Relaxed structures from a DFT study of gaseous RhCp(CO)(SMe2); name: carbonyl(cyclopentadienyl)(dimethyl sulfide)rhodium

They can include metastable forms and fragments. An ion may have rearranged or come apart. Learned potentials proposed many of the starting structures.

The neutral form of RhCp(CO)(SMe2) (8 C, 11 H, 1 O, 1 Rh and 1 S atoms, singlet), relaxed in ωB97X-D3(BJ):
22
pbc="F F F"
Rh -0.406 0.467 0.13
C -0.181 2.134 1.687
C -1.559 1.866 1.362
C -1.905 0.561 1.862
C -0.717 -0.024 2.343
C 0.35 0.95 2.235
H 0.356 3.062 1.496
H -2.258 2.586 0.937
H -2.891 0.099 1.827
H -0.615 -1.025 2.76
H 1.379 0.794 2.558
C -0.885 0.81 -1.597
O -1.153 0.986 -2.707
C 2.17 -0.555 -1.746
S 1.021 -1.181 -0.516
C 0.156 -2.384 -1.53
H 1.627 -0.127 -2.599
H 2.836 -1.364 -2.081
H 2.759 0.234 -1.262
H 0.857 -3.161 -1.87
H -0.621 -2.835 -0.9
H -0.319 -1.893 -2.391

The cation of RhCp(CO)(SMe2) (8 C, 11 H, 1 O, 1 Rh and 1 S atoms, charge +1, doublet), relaxed in ωB97X-D3(BJ):
22
pbc="F F F"
Rh -0.507 0.635 -0.284
C 0.005 2.651 0.571
C -1.356 2.323 0.824
C -1.39 1.156 1.677
C -0.056 0.743 1.905
C 0.807 1.629 1.167
H 0.365 3.48 -0.037
H -2.223 2.893 0.49
H -2.288 0.685 2.077
H 0.258 -0.113 2.502
H 1.896 1.592 1.149
C -2.056 0.095 -1.294
O -3.004 -0.201 -1.836
C 0.115 -2.275 -1.943
S 0.979 -0.835 -1.308
C 1.992 -1.591 -0.034
H -0.479 -2.757 -1.156
H 0.858 -2.975 -2.349
H -0.537 -1.937 -2.76
H 2.671 -2.31 -0.511
H 2.585 -0.796 0.436
H 1.366 -2.093 0.716

The anion of RhCp(CO)(SMe2) (8 C, 11 H, 1 O, 1 Rh and 1 S atoms, charge -1, doublet), relaxed in ωB97X-D3(BJ):
22
pbc="F F F"
Rh -0.531 0.522 -0.173
C -0.369 2.263 1.776
C -1.772 2.046 1.71
C -2.023 0.673 1.978
C -0.775 0.039 2.233
C 0.252 1.026 2.108
H 0.146 3.21 1.6
H -2.521 2.789 1.425
H -3.001 0.186 1.982
H -0.628 -1.008 2.506
H 1.32 0.864 2.27
C -0.897 0.68 -1.937
O -0.954 0.593 -3.111
C 2.278 -0.603 -1.685
S 1.094 -1.195 -0.469
C 0.337 -2.481 -1.47
H 1.743 -0.214 -2.565
H 2.985 -1.396 -1.981
H 2.826 0.226 -1.217
H 1.073 -3.246 -1.769
H -0.447 -2.941 -0.854
H -0.135 -2.031 -2.356

The neutral form of Rh(CO)(SMe2) (3 C, 6 H, 1 O, 1 Rh and 1 S atoms, doublet), relaxed in ωB97X-D3(BJ):
12
pbc="F F F"
Rh 0.419 -0.485 -1.829
C 0.104 -0.976 -3.601
O -0.089 -1.271 -4.687
C -0.117 1.626 0.743
S 0.875 0.16 0.409
C 0.043 -1.023 1.483
H 0.265 2.424 0.107
H -0.007 1.911 1.79
H -1.164 1.446 0.504
H 0.533 -1.986 1.342
H 0.147 -0.71 2.523
H -1.009 -1.113 1.215

The cation of Rh(CO)(SMe2) (3 C, 6 H, 1 O, 1 Rh and 1 S atoms, charge +1, singlet), relaxed in ωB97X-D3(BJ):
12
pbc="F F F"
Rh 1.858 -0.97 -1.189
C 0.219 -1.376 -1.847
O -0.822 -1.606 -2.227
C -0.076 1.545 -0.253
S 0.987 0.258 0.409
C -0.175 -0.683 1.403
H 0.522 2.146 -0.936
H -0.408 2.161 0.584
H -0.93 1.112 -0.771
H 0.358 -1.542 1.806
H -0.508 -0.04 2.219
H -1.024 -1.006 0.802

The anion of Rh(CO)(SMe2) (3 C, 6 H, 1 O, 1 Rh and 1 S atoms, charge -1, singlet), relaxed in ωB97X-D3(BJ):
12
pbc="F F F"
Rh -0.05 -1.352 -1.564
C 0.292 -1.471 -3.324
O 0.68 -1.421 -4.43
C 0.125 1.448 0.138
S 0.548 -0.301 0.316
C -0.309 -0.525 1.912
H 0.594 1.785 -0.785
H 0.505 2.023 0.99
H -0.954 1.578 0.048
H -0.163 -1.564 2.21
H 0.112 0.134 2.679
H -1.38 -0.334 1.809
